La2GaZn2Ge (P-6m2)

This crystal was derived from La2GaAl2Ge (P-6m2; itself a constructed crystal) by replacing Al by Zn.

We optimised the atoms and lattice with plane-wave r2SCAN in our DFT code, keeping the symmetry. For comparison we relaxed it with PBEsol (our DFT code).

Computing times, on virtual CPUs of a shared AMD EPYC server
Method | k-points | One run
r2SCAN (our DFT code) | 10×10×4 | 65 s on 1 CPU
PBEsol (our DFT code) | 10×10×4 | 34 s on 1 CPU
MS1 (VASP) | 10×10×4 | not given
HSE06 (our DFT code) | 8×8×3 | 39 s on 4 CPUs
HSEsol+SOC (our DFT code) | 8×8×3 | 2.4 min on 12 CPUs
One run is the wall time to compute the 6-atom cell from scratch, at fixed geometry with those k-points, plus any analysis of its bands, orbitals and charges, which differs between methods.

The plasma energy is the unscreened one, from the bands' slopes on the Fermi surface, which was sampled on a fine grid of its own, and not on the k-mesh. It is not the plasmon's energy, which is shifted by transitions between bands. Among metals that have been measured, Drude fits to optical data mostly come within 10% of such values for simple and noble metals. They are up to about 40% lower for transition metals and their compounds, and lower still for strongly correlated ones. The mean over directions is a root mean square, and can be far from the value in any one direction: here the values in the basal plane and along c differ by a factor of up to 2.0. The product ρλ of resistivity and mean free path follows from the Fermi surface alone, which was sampled on a fine grid of its own, and not on the k-mesh. It assumes one mean free path λ for all electrons, and gives neither ρ nor λ by itself. The smaller it is, the less resistivity a thin film's or wire's surfaces add. As a guide to real films it is rough: among metals that have been measured, fits to resistivity against thickness match it for some, and are larger for most, at times tenfold. The mean over directions is a harmonic one, and can be far from the value in any one direction: here the values in the basal plane and along c differ by a factor of up to 2.9.

Property | Method and value
Formation energy (eV/atom) | r2SCAN gives −0.678, PBEsol gives −0.593
Volume per atom (Å³) | r2SCAN gives 23.58, PBEsol gives 22.61
Drude plasma energy (mean over directions), in eV | r2SCAN gives 3.07, PBEsol gives 3.24
Resistivity times mean free path, ρλ (mean over directions), in 10⁻¹⁶ Ω m² | r2SCAN gives 17.7, PBEsol gives 14.6

It has no band gap in r2SCAN. It has none in HSE06 or HSEsol+SOC either. PBEsol in the program GPAW has no result, as it didn't converge within the allowed steps.

At 0 K, PBEsol finds it unstable, with imaginary vibration at the zone centre (down to 49i cm⁻¹).

Hexagonal, P-6m2 (No. 187), with a = 4.294 Å, c = 8.862 Å
Zn 1e (2/3, 1/3, 0), 1f (2/3, 1/3, 1/2)
Ga 1c (1/3, 2/3, 0)
Ge 1d (1/3, 2/3, 1/2)
La 2g (0, 0, 0.247)